Relaxed structures from a DFT study of P on Ge's site at the extrinsic stacking fault on (111) in Ge (Fd-3m)

They can include metastable forms, forms that only their symmetry keeps from distorting, and reference structures, such as a clean host or a free molecule. Many lattices were held, and may come from another functional. Learned potentials proposed many of the starting structures, and made any amorphous part.

A periodic cell with the fault and a point defect at one site (167 Ge and 1 P atoms, charge +1), relaxed in r2SCAN:
168
Lattice="12.0491 -6.9566 0 0 13.9131 0 0 0 22.9983" pbc="T T T"
Ge 6.025 -3.479 2.442
Ge 10.034 -3.472 2.446
Ge 0 -0.001 2.409
Ge 4.027 0.002 2.446
Ge 8.033 -0.001 2.44
Ge 2.016 3.485 2.446
Ge 6.025 3.478 2.442
Ge 10.039 3.468 2.446
Ge 0 6.956 2.441
Ge 4.017 6.956 2.44
Ge 8.023 6.959 2.446
Ge 2.011 10.424 2.446
Ge 2.02 -1.166 3.237
Ge 0.001 2.331 3.236
Ge 10.031 5.791 3.236
Ge 8.031 -4.636 3.264
Ge 6.031 -1.162 3.263
Ge 10.041 -1.153 3.263
Ge 4.02 2.32 3.264
Ge 8.028 2.315 3.263
Ge 2.01 5.804 3.263
Ge 6.019 5.794 3.263
Ge 0.001 9.272 3.264
Ge 4.023 9.271 3.263
Ge 8.031 -4.637 5.721
Ge 1.996 -1.153 5.706
Ge 6.025 -1.158 5.72
Ge 10.04 -1.16 5.72
Ge 0 2.304 5.706
Ge 4.018 2.319 5.721
Ge 8.034 2.317 5.72
Ge 2.01 5.796 5.72
Ge 6.024 5.798 5.72
Ge 10.053 5.804 5.706
Ge 0 9.273 5.721
Ge 4.015 9.274 5.72
Ge 10.041 -5.796 6.538
Ge 4.012 -2.316 6.527
Ge 8.033 -2.319 6.542
Ge 2.01 1.16 6.538
Ge 6.026 1.16 6.543
Ge 10.042 1.158 6.542
Ge 0.001 4.631 6.527
Ge 4.018 4.637 6.542
Ge 8.039 4.641 6.527
Ge 2.009 8.115 6.543
Ge 6.025 8.116 6.542
Ge 0.001 11.593 6.538
Ge 10.043 -5.798 9.02
Ge 4.013 -2.317 9.012
Ge 8.033 -2.319 9.022
Ge 2.007 1.158 9.02
Ge 6.026 1.159 9.022
Ge 10.042 1.159 9.022
Ge 0.001 4.633 9.012
Ge 4.017 4.637 9.022
Ge 8.037 4.64 9.012
Ge 2.009 8.115 9.022
Ge 6.025 8.116 9.022
Ge 0.001 11.596 9.02
Ge 8.033 -4.639 9.839
Ge 2.008 -1.16 9.84
Ge 6.022 -1.161 9.839
Ge 10.043 -1.162 9.838
Ge 0 2.318 9.84
Ge 4.016 2.318 9.839
Ge 8.033 2.321 9.839
Ge 2.006 5.795 9.839
Ge 6.027 5.795 9.839
Ge 10.041 5.797 9.84
Ge 0 9.276 9.839
Ge 4.016 9.278 9.839
Ge 8.035 -4.638 12.293
Ge 2.01 -1.159 12.295
Ge 6.025 -1.161 12.295
Ge 10.045 -1.159 12.294
Ge 0.001 2.32 12.295
Ge 4.017 2.318 12.293
Ge 8.033 2.321 12.295
Ge 2.007 5.798 12.295
Ge 6.027 5.795 12.295
Ge 10.042 5.797 12.295
Ge 0.002 9.277 12.293
Ge 4.02 9.278 12.295
Ge 6.028 -3.48 13.118
Ge 10.041 -3.478 13.114
Ge 0.001 0 13.111
Ge 4.018 0 13.114
Ge 8.034 0 13.11
Ge 2.009 3.478 13.114
Ge 6.022 3.476 13.118
Ge 10.042 3.478 13.114
Ge 0.001 6.96 13.118
Ge 4.017 6.956 13.11
Ge 8.033 6.957 13.114
Ge 2.009 10.434 13.114
Ge 6.031 -3.482 15.602
Ge 10.041 -3.476 15.595
Ge 0.001 0 15.591
Ge 4.019 -0.001 15.595
Ge 8.033 0 15.591
Ge 2.009 3.48 15.595
Ge 6.019 3.474 15.602
Ge 10.04 3.477 15.595
Ge 0.001 6.963 15.602
Ge 4.017 6.956 15.591
Ge 8.031 6.955 15.595
Ge 2.011 10.434 15.595
Ge 8.042 -4.643 16.426
Ge 2.01 -1.16 16.408
Ge 6.028 -1.16 16.415
Ge 10.042 -1.156 16.415
Ge 0.001 2.32 16.408
Ge 4.009 2.314 16.427
Ge 8.032 2.318 16.415
Ge 2.009 5.8 16.415
Ge 6.023 5.796 16.415
Ge 10.041 5.797 16.408
Ge 0.001 9.286 16.427
Ge 4.02 9.274 16.415
Ge 8.039 -4.641 18.893
Ge 2.016 -1.164 18.865
Ge 6.027 -1.161 18.873
Ge 10.041 -1.156 18.873
Ge 0 2.328 18.865
Ge 4.011 2.316 18.893
Ge 8.03 2.317 18.873
Ge 2.008 5.8 18.873
Ge 6.022 5.796 18.873
Ge 10.033 5.792 18.866
Ge 0 9.282 18.893
Ge 4.019 9.274 18.873
Ge 10.064 -5.81 19.691
Ge 4.022 -2.322 19.691
Ge 8.037 -2.318 19.695
Ge 1.987 1.147 19.691
Ge 6.024 1.156 19.695
Ge 10.039 1.162 19.695
Ge 0.001 4.643 19.691
Ge 4.013 4.639 19.695
Ge 8.028 4.635 19.691
Ge 2.011 8.119 19.695
Ge 6.027 8.112 19.695
Ge 0.001 11.62 19.691
Ge 4.028 -2.326 22.148
Ge 8.021 4.631 22.148
Ge 0 4.651 22.148
Ge 10.064 -5.811 22.164
Ge 8.042 -2.33 22.151
Ge 1.986 1.146 22.164
Ge 6.011 1.157 22.151
Ge 10.046 1.173 22.151
Ge 4.008 4.627 22.151
Ge 2.004 8.129 22.151
Ge 6.039 8.113 22.152
Ge 0.001 11.621 22.165
Ge 6.034 -3.483 22.983
Ge 10.064 -3.477 22.991
P 0.001 0 22.977
Ge 4.008 -0.02 22.992
Ge 8.033 0 22.981
Ge 1.986 3.48 22.991
Ge 6.017 3.474 22.983
Ge 10.029 3.498 22.991
Ge 8.043 6.936 22.991
Ge 0.001 6.966 22.982
Ge 4.017 6.957 22.981
Ge 2.022 10.453 22.991
